Relaxed point defects in Ca5Ge3O11 (P-1)

Each is one defect in a periodic cell, named by the atoms that it adds and removes. Nearby atoms may have rearranged, and its site needn't be the most stable one. Unless it was free, the lattice is the bulk crystal's, which may come from another functional.

O in place of one Ge atom (Ca30Ge17O67, charge -1, atomic moments summing to 0.9 μB), loosely relaxed in r2SCAN:
114
Lattice="8.4676 6.8162 -0.0013 -5.9065 0.6743 10.9418 6.5049 -6.1429 10.9605" pbc="T T T"
Ge 1.833 1.462 0.222
O 5.378 4.433 0.353
O 7.546 5.819 1.3
O 4.755 2.968 2.509
Ca 0.286 0.385 2.664
Ca 7.617 3.898 2.69
O 5.077 1.694 2.888
O 5.361 3.903 3.417
O 0.563 2.191 4.142
O 7.358 5.884 4.06
O 2.178 -0.054 4.33
O 7.667 2.261 4.361
Ca 3.431 4.716 4.761
O 3.42 2.467 4.851
Ge 1.967 1.564 5.055
Ca 2.162 -1.986 5.409
Ca 5.577 2.413 5.405
Ge 7.261 5.832 5.808
Ge 5.912 -0.896 5.91
O 5.861 4.735 6.166
O 4.48 -1.937 6.306
O 0.272 -1.6 6.59
O -1.458 0.545 6.646
O 1.342 1.704 6.706
O 5.728 0.618 6.788
O 9.085 1.46 6.845
O 11.101 3.398 7.33
O 4.12 3.195 7.415
Ge 5.328 4.37 7.916
Ge 3.886 -2.369 8.025
Ca 1.946 3.549 8.114
Ca 8.873 3.578 8.229
Ca 0.698 0.224 8.294
Ca 7.811 0.203 8.316
Ca -2.853 1.12 8.343
Ca 4.261 1.192 8.531
Ca 11.148 1.25 8.48
O 5.176 -3.358 8.644
O 6.66 3.5 8.639
O 4.7 5.837 8.637
O 3.216 -0.897 8.687
O -0.286 3.508 8.657
O 10.159 -0.856 8.8
O 2.04 1.653 9.567
O 8.947 1.729 9.615
O 2.09 5.208 9.736
O 7.556 -1.622 9.848
O 5.975 0.625 9.806
O -1.103 0.664 9.804
O 12.951 0.675 9.787
O 0.535 -1.552 9.859
O 2.694 -3.686 10.443
O 4.204 3.072 10.564
Ge -0.75 -0.767 10.814
Ge 6.269 -0.828 10.779
Ca -0.444 2.768 10.837
O -2.691 3.144 10.767
Ca 4.986 -4.109 10.887
Ca 6.531 2.705 10.872
Ca 2.63 -1.372 11.015
Ca 4.145 5.446 10.982
Ge 2.818 2.136 11.109
Ge 9.8 2.214 11.108
Ca 9.579 -1.375 11.231
O 4.897 -1.783 11.342
O 6.397 5.037 11.39
O 10.235 0.753 11.994
O 7.029 -3.921 12.099
O -3.705 0.696 12.141
O 3.185 0.679 12.066
O 1.547 2.874 12.114
O 8.561 2.92 12.156
O 6.977 -0.251 12.302
O -0.031 -0.196 12.355
O 4.322 -4.525 13.149
O 5.82 2.324 13.11
O 2.405 -2.097 13.289
O 3.918 4.786 13.275
Ca 11.891 0.15 13.412
Ca 4.964 0.223 13.523
Ca 7.093 -2.22 13.622
O 9.181 -1.406 13.587
Ca 8.454 0.955 13.619
Ca 0.155 -2.22 13.682
Ca -2.056 0.2 13.66
Ca 1.445 1.054 13.661
Ge 5.196 3.754 13.849
Ge 3.722 -3.076 13.91
O -2.04 -2.014 14.589
O 4.931 -1.955 14.562
O 0.05 -0.115 15.107
O 6.864 0.134 15.125
O 3.35 0.677 15.183
O 10.447 0.73 15.156
O 8.784 2.95 15.317
O 3.203 -3.547 15.639
O 4.625 3.227 15.566
Ge 1.771 -4.586 16.045
Ge 3.19 2.216 16.048
Ca 3.345 -1.268 16.331
Ca 6.884 3.22 16.497
Ca 5.565 -3.594 16.741
Ge 6.914 -0.123 16.844
O 5.506 -1.17 17.32
O 8.388 -0.906 17.434
O 1.463 -0.936 17.561
O 1.645 -4.627 17.787
O 6.81 1.373 17.781
O 3.724 -2.75 18.365
Ge 4.918 -1.63 19.046
Ca 1.513 -2.597 19.186
Ca 8.852 0.866 19.184
O 1.705 -4.511 20.566
Ge 7.353 -0.122 21.67

O in place of one Ge atom (Ca30Ge17O67, charge -3, atomic moments summing to 0.9 μB), loosely relaxed in r2SCAN:
114
Lattice="8.4676 6.8162 -0.0013 -5.9065 0.6743 10.9418 6.5049 -6.1429 10.9605" pbc="T T T"
Ge 1.699 1.498 0.283
O 7.181 5.626 1.264
O 4.771 4.036 2.097
Ca 0.15 0.448 2.716
Ca 7.64 3.907 2.733
O 5.363 4.133 3.392
O 7.362 5.983 4.081
O 2.139 -0.042 4.178
O 7.627 2.207 4.279
O 0.43 2.133 4.41
Ca 5.314 2.053 4.551
O 3.178 2.639 4.553
Ca 3.552 4.767 4.961
Ge 1.978 1.506 5.059
Ca 2.257 -1.827 5.503
Ge 7.271 5.899 5.825
Ge 6 -0.991 5.914
O 5.834 4.865 6.149
O 4.591 -2.06 6.335
O 5.462 0.615 6.344
O 0.275 -1.626 6.502
O -1.366 0.584 6.764
O 2.003 1.262 6.799
O 9.022 1.499 6.836
O 11.118 3.383 7.334
O 4.054 3.312 7.366
Ge 5.34 4.389 7.861
Ge 3.941 -2.454 8.066
O -0.251 3.152 8.116
Ca 8.82 3.579 8.127
Ca 4.17 1.137 8.214
Ca 1.965 3.55 8.175
Ca 0.582 0.451 8.327
Ca 7.914 0.189 8.434
Ca 11.12 1.243 8.442
Ca -2.796 1.196 8.508
O 5.193 -3.483 8.693
O 3.345 -0.971 8.724
O 6.628 3.513 8.655
O 4.807 5.878 8.653
O 10.106 -0.83 8.755
O 0.481 -1.511 9.601
O 2.184 1.617 9.557
O 8.969 1.782 9.604
O 5.927 0.609 9.732
O 2.152 5.285 9.677
O 12.889 0.665 9.774
O 7.573 -1.597 9.987
O -1.091 0.738 10.073
O 2.699 -3.66 10.457
O 4.238 3.15 10.644
Ge -0.627 -0.825 10.805
Ge 6.215 -0.792 10.808
Ca 4.923 -4.102 10.943
Ca 6.491 2.688 10.866
O -2.793 3.132 10.859
Ca 4.169 5.439 10.913
Ca 2.576 -1.319 11.009
Ge 2.874 2.142 11.113
Ge 9.819 2.218 11.106
O 4.86 -1.784 11.33
Ca 9.598 -1.382 11.273
Ca -0.658 2.657 11.532
O 6.465 5.124 11.504
O 10.299 0.748 11.964
O -3.977 0.656 12.104
O 3.272 0.71 12.093
O 1.604 2.918 12.095
O 8.537 2.855 12.145
O 6.97 -3.839 12.225
O 0.486 -0.585 12.162
O 6.915 -0.215 12.344
O 2.452 -2.276 13.207
O 5.825 2.37 13.193
O 3.95 4.874 13.246
O 4.419 -4.55 13.282
Ca -2.259 0.069 13.431
Ca 11.861 0.184 13.544
Ca 4.979 0.239 13.576
Ca 1.422 0.919 13.621
O -0.742 1.644 13.575
Ca 0.217 -2.289 13.69
O 9.183 -1.25 13.658
Ca 8.457 0.963 13.652
Ca 7.16 -2.193 13.847
Ge 5.182 3.821 13.882
Ge 3.771 -3.083 13.984
O -2.015 -1.982 14.622
O 4.938 -1.926 14.633
O 6.901 0.048 15.154
O 3.475 0.736 15.24
O 0.723 -0.626 15.257
O 10.463 0.78 15.258
O 8.743 2.894 15.341
O 4.546 3.37 15.59
O 3.164 -3.458 15.724
Ge 3.153 2.274 16.038
Ge 1.749 -4.533 16.114
Ca 3.223 -1.134 16.448
Ca 6.827 3.225 16.459
Ca 5.372 -3.458 16.879
Ge 6.874 -0.141 16.892
O 5.427 -1.068 17.421
O 8.365 -0.879 17.501
O 6.815 1.409 17.753
O 1.662 -4.544 17.855
O 1.459 -0.796 17.877
O 3.712 -2.691 18.599
Ca 8.81 0.967 19.187
Ca 1.536 -2.548 19.314
Ge 5.044 -1.668 19.272
O 1.612 -4.466 20.616
O 5.895 -1.376 21.262
Ge 7.246 -0.223 21.512

O in place of one Ge atom (Ca30Ge17O67, charge -5, atomic moments summing to 0.8 μB), loosely relaxed in r2SCAN:
114
Lattice="8.4676 6.8162 -0.0013 -5.9065 0.6743 10.9418 6.5049 -6.1429 10.9605" pbc="T T T"
O 5.3 4.411 0.382
O 7.447 5.781 1.303
O 3.861 1.965 1.39
Ca 0.201 0.438 2.654
Ca 7.556 3.89 2.716
Ge 4.162 2.864 2.885
O 5.234 1.392 3.484
O 5.382 4.054 3.528
O 7.428 5.91 4.04
O 2.242 -0.008 4.308
O 0.54 2.207 4.408
O 7.831 2.385 4.434
O 3.311 2.647 4.621
Ge 2.012 1.532 5.126
Ca 3.606 4.87 5.079
Ca 2.249 -1.976 5.345
Ca 5.729 2.522 5.388
Ge 7.346 5.918 5.784
Ge 5.984 -0.891 5.928
O 5.864 4.952 6.206
O 4.45 -1.806 6.27
O 0.312 -1.654 6.519
O -1.207 0.638 6.597
O 5.739 0.676 6.691
O 9.13 1.472 6.836
O 1.995 1.442 6.874
O 4.139 3.303 7.226
O 11.073 3.489 7.323
Ge 5.3 4.47 7.909
Ge 3.881 -2.308 8.009
Ca 1.94 3.568 8.085
O -0.302 3.382 8.227
Ca 8.881 3.624 8.201
Ca 7.858 0.146 8.317
Ca 0.411 0.449 8.261
Ca 11.103 1.185 8.348
O 5.157 -3.412 8.41
Ca 4.166 1.237 8.396
O 6.626 3.52 8.556
O 4.494 5.772 8.713
O 3.326 -0.867 8.786
O 1.875 1.686 9.603
O 8.895 1.741 9.568
O 0.482 -1.431 9.749
O 7.52 -1.64 9.834
O 5.921 0.604 9.787
O 12.795 0.607 9.753
O 1.95 5.108 9.763
O -1.272 0.745 9.977
O 2.697 -3.736 10.382
O 4.139 2.962 10.444
Ca -0.443 2.834 10.641
Ca 5.245 -4.25 10.71
Ge 6.231 -0.867 10.747
Ca -3.54 1.812 10.738
Ge -0.801 -0.746 10.798
Ca 6.497 2.701 10.772
Ca 2.598 -1.398 10.962
Ge 9.8 2.176 11.045
Ca 4.031 5.319 11.016
Ca 9.528 -1.488 11.128
Ge 2.739 2.105 11.112
O 4.887 -1.887 11.249
O 6.361 4.983 11.266
O 10.096 0.699 11.981
O 8.54 2.96 12.015
O 3.159 0.655 12.06
O 1.475 2.861 12.111
O 7.24 -3.956 12.24
O 6.979 -0.376 12.297
O -0.016 -0.262 12.342
O -3.979 0.339 12.345
O 4.33 -4.621 13.06
O 2.39 -2.206 13.122
O 5.987 2.253 13.125
O 3.851 4.345 13.179
Ca 11.799 0.022 13.386
O 9.478 -1.847 13.544
Ca 4.968 0.161 13.496
Ca -2.059 0.426 13.545
Ca 8.278 1.099 13.526
Ca 0.127 -2.192 13.589
Ca 1.325 1.122 13.734
Ge 3.721 -3.143 13.759
Ca 7.232 -2.241 13.782
Ge 5.304 3.686 13.862
O 4.915 -2.025 14.427
O -2.068 -1.864 14.437
O 7.024 -0.095 15.034
O 8.643 2.899 15.039
O 10.356 0.731 15.09
O 3.437 0.755 15.133
O 0.565 -0.511 15.215
O 3.08 -3.547 15.476
O 4.842 3.21 15.611
Ge 1.627 -4.534 15.869
Ge 3.346 2.27 16.042
Ca 3.166 -1.213 16.267
Ca 5.285 -3.457 16.748
Ge 6.831 -0.201 16.787
Ca 7.312 3.278 16.851
O 5.38 -1.119 17.141
O 8.342 -0.911 17.438
O 1.1 -4.408 17.522
O 6.725 1.342 17.653
O 1.425 -0.901 17.769
O 3.567 -2.642 18
Ca 1.637 -2.751 19.223
Ge 4.641 -1.86 19.187
Ca 8.896 0.854 19.174
O 4.233 -0.166 19.59
O 1.156 -4.47 20.523
O 3.95 -2.608 20.676
Ge 7.264 -0.136 21.667

Ca in place of one O atom (Ca31Ge18O65, charge +2), loosely relaxed in r2SCAN:
114
Lattice="8.4676 6.8162 -0.0013 -5.9065 0.6743 10.9418 6.5049 -6.1429 10.9605" pbc="T T T"
Ge 1.798 1.562 0.274
O 5.23 4.248 0.598
O 7.407 5.782 1.443
Ge 4.231 3.369 2.002
O 4.65 1.632 2.113
Ca 0.422 0.373 2.776
Ca 7.535 3.884 2.801
O 5.23 3.911 3.45
O 7.369 6.013 4.139
O 2.438 0.101 4.231
Ca 5.151 1.655 4.266
O 0.652 2.197 4.301
O 7.496 2.171 4.383
Ge 2.295 1.789 5.042
Ca 3.691 4.699 5.142
Ca 2.212 -1.798 5.388
Ge 5.86 -0.829 5.854
Ge 7.305 5.952 5.88
O 4.507 -1.913 6.33
O 5.827 5.001 6.328
O 5.602 0.803 6.525
Ca 6.746 2.774 6.505
O 8.677 5.053 6.573
O -1.25 0.667 6.739
O 1.948 1.449 6.806
O 8.771 1.642 6.799
O 4.16 3.336 7.328
O 11.114 3.348 7.274
Ge 3.882 -2.436 8.024
Ge 5.239 4.525 8.064
Ca 0.672 0.259 8.232
Ca 1.913 3.524 8.163
Ca 7.834 0.136 8.317
Ca 4.03 1.148 8.295
Ca -2.884 1.164 8.302
Ca 9.097 3.616 8.413
Ca 11.215 1.222 8.491
O 5.11 -3.515 8.623
O 6.671 3.638 8.637
O 3.185 -0.986 8.687
O -0.333 3.447 8.694
O 4.545 5.939 8.783
O 8.974 1.585 9.641
O 5.874 0.616 9.66
O 1.921 1.663 9.655
O 7.436 -1.635 9.758
O 0.535 -1.509 9.817
O -1.203 0.614 9.782
O 12.808 0.559 9.937
O 1.935 5.13 9.875
O 2.61 -3.69 10.37
O 4.174 3.129 10.465
Ge 6.172 -0.799 10.709
Ge -0.781 -0.81 10.766
Ca -0.316 2.485 10.809
Ca 4.952 -4.105 10.931
Ca 6.446 2.662 10.87
Ge 0.732 5.933 10.882
Ca 2.602 -1.345 10.978
Ca 9.358 -1.128 10.964
O 9.71 -3.472 11.12
Ge 2.857 2.154 11.108
Ge 9.806 2.152 11.131
Ca 4.044 5.437 11.062
O 4.855 -1.783 11.329
O 6.369 5.043 11.445
O -3.838 0.685 12.035
O 3.324 0.672 11.98
O 10.234 0.719 12.074
O 8.54 2.892 12.12
O 6.955 -3.937 12.191
O 7.018 -0.254 12.199
O 1.629 2.82 12.218
O 0.032 -0.261 12.265
O 4.098 -4.422 13.082
O 5.756 2.334 13.134
O 9.328 -1.779 13.323
O 3.879 4.857 13.346
O 2.325 -1.867 13.369
Ca -2.151 0.074 13.372
Ca 5.012 0.183 13.51
Ca 1.606 0.785 13.528
Ca 0.058 -2.261 13.631
Ca 11.923 0.269 13.607
Ca 8.416 0.991 13.632
Ca 7.099 -2.242 13.69
Ge 3.582 -2.986 13.891
Ge 5.137 3.771 13.881
O -2.071 -2.034 14.619
O 4.883 -1.998 14.582
O -0.055 0.048 15.045
O 6.978 -0.098 15.084
O 3.384 0.68 15.2
O 10.321 0.655 15.217
O 8.691 2.902 15.276
O 3.066 -3.554 15.602
O 4.519 3.277 15.584
Ge 3.131 2.224 15.997
Ge 1.657 -4.619 16.051
Ca 3.319 -1.266 16.344
Ca 5.397 -3.57 16.509
Ca 6.809 3.226 16.502
Ge 6.97 -0.196 16.831
O 5.55 -1.247 17.286
O 8.427 -0.905 17.54
O 1.423 -0.805 17.513
O 6.769 1.32 17.721
O 1.579 -4.654 17.795
O 3.663 -2.726 18.324
Ge 4.93 -1.679 18.991
Ca 1.42 -2.59 19.084
Ca 8.797 0.878 19.287
O 4.258 -0.203 19.654
O 1.761 -4.312 20.56

Ca in place of one O atom (Ca31Ge18O65, charge +4), loosely relaxed in r2SCAN:
114
Lattice="8.4676 6.8162 -0.0013 -5.9065 0.6743 10.9418 6.5049 -6.1429 10.9605" pbc="T T T"
Ge 1.768 1.374 0.156
O 7.657 5.771 1.404
Ca 0.471 0.404 2.717
Ca 7.707 3.877 2.816
Ge 4.23 2.909 2.952
O 5.478 3.962 3.662
O 2.327 -0.038 4.22
O 7.527 6.056 4.171
O 0.785 2.243 4.373
O 7.739 2.234 4.434
O 3.665 2.435 4.662
Ge 2.197 1.482 5.122
Ca 2.185 -1.992 5.274
Ca 3.6 4.791 5.317
Ca 5.83 2.614 5.641
Ge 5.814 -0.825 5.878
Ge 7.376 6.018 5.914
O 4.33 -1.769 6.322
O 5.925 5.007 6.317
O 0.367 -1.546 6.579
O -1.218 0.733 6.753
O 5.764 0.687 6.787
O 9.102 1.302 6.803
O 2.122 1.446 6.864
O 4.085 3.434 7.286
O 11 3.44 7.316
Ca 8.691 3.39 7.766
Ge 3.757 -2.299 8.029
Ge 5.293 4.501 8.02
Ca 0.872 0.14 8.242
Ca 7.751 0.098 8.248
Ca 11.083 1.184 8.178
Ca 1.882 3.555 8.257
Ca -2.821 1.19 8.377
Ca 4.177 1.26 8.411
O 5.071 -3.352 8.495
O 6.576 3.447 8.584
O -0.371 3.486 8.685
O 3.163 -0.852 8.805
O 4.633 5.915 8.79
O 10.141 -0.896 8.866
O 9.187 1.919 9.562
O 7.422 -1.741 9.737
O -1.015 0.407 9.673
O 1.872 1.617 9.711
O 6.003 0.65 9.826
O 1.821 5.3 9.795
O 0.437 -1.93 9.86
O 12.75 0.869 9.975
O 4.082 3.122 10.37
O -2.718 2.896 10.459
O 2.771 -3.358 10.582
Ge 9.482 3.345 10.594
Ca 5.196 -3.865 10.766
Ge -0.806 -0.906 10.805
Ge 6.422 -0.754 10.818
Ca -0.424 2.412 10.78
Ca 6.31 2.692 10.833
Ge 13.183 -0.624 10.903
Ca 9.395 -1.748 11.058
Ca 2.816 -1.057 11.13
Ge 2.752 2.252 11.14
Ca 3.992 5.434 11.064
Ca 10.939 1.251 11.334
O 6.355 4.952 11.44
O 5.055 -1.554 11.606
O 11.578 -0.934 11.677
O 7.563 -0.362 12.145
O -3.737 0.617 12.057
O 8.785 2.884 12.143
O 1.486 3.047 12.095
O 7.099 -3.913 12.154
O 0.14 -0.363 12.205
O 3.214 0.902 12.193
O 3.927 -4.654 12.905
O -1.047 2.166 13.106
O 5.95 2.155 13.125
O 9.446 -2.221 13.339
O 3.997 4.582 13.299
O 2.494 -1.939 13.375
Ca -2.022 0.088 13.528
Ca 4.866 0.037 13.553
Ca 1.296 1.161 13.645
Ca 7.198 -2.229 13.71
Ca 8.081 1.237 13.708
Ge 3.648 -3.178 13.826
Ca 0.245 -2.164 13.769
Ca 12.145 -0.011 13.884
Ge 5.3 3.591 13.888
O 4.994 -2.265 14.526
O -1.971 -2.126 14.598
O 10.232 0.596 15.039
O 6.9 -0.169 15.055
O -0.015 -0.099 15.072
O 3.32 0.554 15.145
O 8.746 2.921 15.305
O 3.151 -3.742 15.531
O 4.73 3.069 15.592
Ge 3.266 2.081 15.996
Ge 10.161 2.101 15.987
Ca 3.167 -1.376 16.259
Ca 5.424 -3.503 16.557
Ca 6.969 3.356 16.631
Ge 6.876 -0.198 16.806
O 5.404 -1.137 17.29
O 1.334 -0.956 17.504
O 8.29 -0.969 17.534
O 1.646 -4.782 17.73
O 6.826 1.354 17.653
O 3.641 -2.732 18.272
Ca 1.424 -2.667 19.05
Ge 4.854 -1.661 19.006
Ca 8.761 0.873 19.208
O 1.445 -4.465 20.576

Ca in place of one O atom (Ca31Ge18O65, charge -2), loosely relaxed in r2SCAN:
114
Lattice="8.4676 6.8162 -0.0013 -5.9065 0.6743 10.9418 6.5049 -6.1429 10.9605" pbc="T T T"
O 5.356 4.398 0.405
O 7.504 5.838 1.369
Ca 0.375 0.449 2.734
Ge 3.527 3.36 2.661
Ca 7.427 3.905 2.749
O 5.005 4.077 3.609
O 2.45 0.203 4.211
O 7.453 5.982 4.151
Ca 5.149 1.834 4.302
O 0.607 2.283 4.264
O 7.5 2.277 4.44
Ge 2.255 1.896 4.999
Ca 2.392 -1.689 5.434
Ca 3.901 4.963 5.628
Ge 6.003 -0.946 5.894
Ge 7.472 5.886 5.904
O 5.5 0.7 6.346
O 4.621 -2.001 6.377
O 6.15 4.819 6.41
O 0.474 -1.637 6.601
O -1.209 0.632 6.723
Ca 6.644 2.673 6.706
O 1.997 1.503 6.765
O 8.891 1.563 6.814
O 11.297 3.206 7.312
O 4.317 3.392 7.469
O 4.246 6.225 7.639
Ge 3.944 -2.467 8.078
Ca 0.646 0.405 8.247
Ca 4.001 1.115 8.186
Ca 2.006 3.568 8.211
Ge 5.259 4.806 8.261
Ca 11.148 1.044 8.384
Ca -2.816 1.11 8.365
Ca 9.21 3.562 8.384
Ca 7.713 0.377 8.503
O 3.109 -1.026 8.594
O -0.249 3.226 8.648
O 7.191 2.704 8.741
O 5.241 -3.29 8.866
O 0.425 -1.475 9.618
O 2.107 1.616 9.582
O 5.625 0.497 9.674
O 12.854 0.681 9.844
O 9.353 1.086 9.806
O 2.075 5.308 9.751
O 7.488 -1.521 9.922
O -1.214 0.684 9.941
O 2.541 -3.633 10.278
O 4.155 3.207 10.629
Ge -0.759 -0.832 10.75
Ge 6.078 -0.829 10.759
Ca 6.36 2.641 10.836
Ca 2.486 -1.298 10.947
Ca 9.625 -1.126 10.915
Ca 4.861 -4.125 10.993
Ge 8.27 -4.599 11.111
Ge 9.858 2.142 11.145
Ge 2.848 2.152 11.114
Ca -0.552 2.701 11.088
Ca 4.01 5.453 11.148
O 4.794 -1.837 11.443
O 6.384 5.109 11.55
O 8.421 2.814 11.914
O -3.829 0.733 12.019
O 3.216 0.682 12.048
O 6.963 -3.894 12.081
O 0.317 -0.531 12.134
O 1.617 2.936 12.115
O 6.757 -0.092 12.232
O 10.418 0.94 12.301
O 2.244 -2.377 13
O 5.718 2.425 13.187
O 9.063 -1.319 13.317
Ca -2.13 0.122 13.346
O -0.692 1.786 13.281
O 4.448 -4.499 13.403
O 3.813 4.896 13.391
Ca 0.007 -2.345 13.506
Ca 4.907 0.309 13.544
Ca 1.38 0.91 13.511
Ca 8.359 0.907 13.547
Ca 6.884 -2.155 13.586
Ca 11.926 0.194 13.722
Ge 3.563 -3.062 13.867
Ge 5.111 3.857 13.939
O 4.7 -1.887 14.549
O -2.083 -1.927 14.631
O 6.841 -0.119 15.024
O 8.561 2.751 14.979
O 0.463 -0.499 15.149
O 3.348 0.758 15.196
O 10.45 0.751 15.432
O 2.896 -3.404 15.594
O 4.536 3.358 15.635
Ge 1.488 -4.482 15.991
Ge 3.136 2.296 16.014
Ca 5.234 -3.677 16.371
Ca 3.228 -1.166 16.381
Ca 6.946 3.175 16.535
Ge 6.868 -0.328 16.75
O 5.498 -1.437 17.208
O 8.3 -1.032 17.474
O 0.891 -4.106 17.596
O 6.662 1.197 17.619
O 1.511 -0.679 17.806
O 3.676 -2.93 18.285
Ge 4.988 -1.923 18.948
Ca 8.737 1.002 19.114
Ca 1.527 -2.49 19.254
O 4.39 -0.426 19.581
O 1.702 -4.474 20.48
O 3.716 -2.881 21.611
Ge 7.316 -0.104 21.736

Ca in place of one O atom (Ca31Ge18O65, charge -4), loosely relaxed in r2SCAN:
114
Lattice="8.4676 6.8162 -0.0013 -5.9065 0.6743 10.9418 6.5049 -6.1429 10.9605" pbc="T T T"
Ge 1.81 1.492 0.228
O 5.318 4.454 0.534
O 7.428 5.955 1.393
O 4.799 1.597 2.242
Ca 0.274 0.51 2.732
Ca 7.523 3.983 2.745
Ge 4.163 3.058 2.964
O 5.432 4.15 3.563
O 7.938 5.789 4.199
O 2.508 -0.048 4.295
O 0.785 2.162 4.285
O 7.652 2.21 4.338
O 3.583 2.619 4.635
Ca 9.961 4.853 4.616
Ca 3.264 4.962 5.107
Ge 2.164 1.513 5.311
Ca 5.828 2.842 5.668
Ge 6.034 -0.82 5.901
Ge 7.479 5.466 6.002
O 5.161 5.051 6.224
O 4.812 -1.994 6.45
O -1.398 0.291 6.634
O 0.903 -1.235 6.661
O 5.612 0.715 6.681
Ca 3.018 -0.71 6.82
O 9.039 1.561 6.798
O 0.165 2.49 7.438
O 3.752 3.281 7.537
O 11.259 3.5 7.507
Ge 5.002 4.501 7.906
Ca 8.877 3.734 8.026
Ca -2.816 1.038 8.229
Ge 4.339 -2.753 8.347
Ca 7.909 0.207 8.328
Ca 0.604 0.536 8.306
Ca 11.061 1.223 8.332
Ca 1.681 3.733 8.266
O 6.357 3.427 8.426
O 9.981 -0.83 8.622
Ca 4.474 1.489 8.666
O 2.933 -0.077 8.823
O 4.614 5.897 8.885
O 8.945 1.913 9.558
O 7.455 -1.725 9.785
O 0.406 -1.605 9.785
O 1.492 2.084 9.839
O -1.231 0.684 9.902
O 6.14 0.663 9.914
O 12.758 0.708 9.872
O 2.025 5.331 9.89
O 4.152 3.019 10.587
O 2.731 -3.66 10.657
Ca 2.624 -1.277 10.747
Ge 6.308 -0.86 10.808
Ge -0.79 -0.785 10.793
Ca 6.569 2.819 10.769
Ca 4.95 -4.119 11.015
Ca 9.543 -1.363 11.014
Ca -0.489 2.728 10.95
Ge 2.672 2.218 11.137
Ge 9.764 2.257 11.107
Ca 4.076 5.451 11.06
O 6.339 5.044 11.405
O 4.876 -1.671 11.455
O 3.038 0.699 11.998
O 10.061 0.736 11.982
O 7 -3.875 12.122
O -3.826 0.699 12.152
O 8.517 2.98 12.151
O 7.113 -0.41 12.335
O 0.014 -0.289 12.314
O 1.573 2.977 12.305
O 5.866 2.136 13.09
O 4.31 -4.539 13.247
O 2.453 -2.01 13.22
Ca 4.763 0.038 13.299
O 3.941 4.647 13.306
O 9.429 -1.962 13.369
Ca 11.752 0.117 13.408
Ca -2.021 0.17 13.525
Ca 1.336 1.111 13.639
Ca 8.265 1.119 13.604
Ca 0.227 -2.171 13.723
Ca 7.166 -2.249 13.768
Ge 5.272 3.603 13.81
Ge 3.686 -3.037 13.905
O -2.009 -2.094 14.494
O 4.953 -1.977 14.548
O 10.286 0.775 15.005
O 0.138 -0.17 15.094
O 3.391 0.639 15.138
O 7.404 -0.358 15.179
O 8.69 2.953 15.337
O 4.633 3.184 15.52
O 3.078 -3.479 15.601
Ge 1.699 -4.593 16.003
Ge 3.202 2.174 15.996
Ca 3.483 -1.249 16.45
Ca 6.835 3.403 16.638
Ca 5.468 -3.766 16.699
Ge 6.879 -0.191 16.853
O 5.55 -1.281 17.282
O 6.366 1.378 17.403
O 1.624 -0.734 17.583
O 1.769 -4.747 17.728
O 8.341 -0.612 17.762
O 3.803 -2.782 18.41
O -0.546 -3.531 18.905
Ca 1.611 -2.627 19.054
Ge 5.097 -1.708 19.198
Ca 8.76 1.107 19.276
O 1.706 -4.426 20.567
O 3.777 -2.958 21.763
Ge 7.246 -0.057 21.773
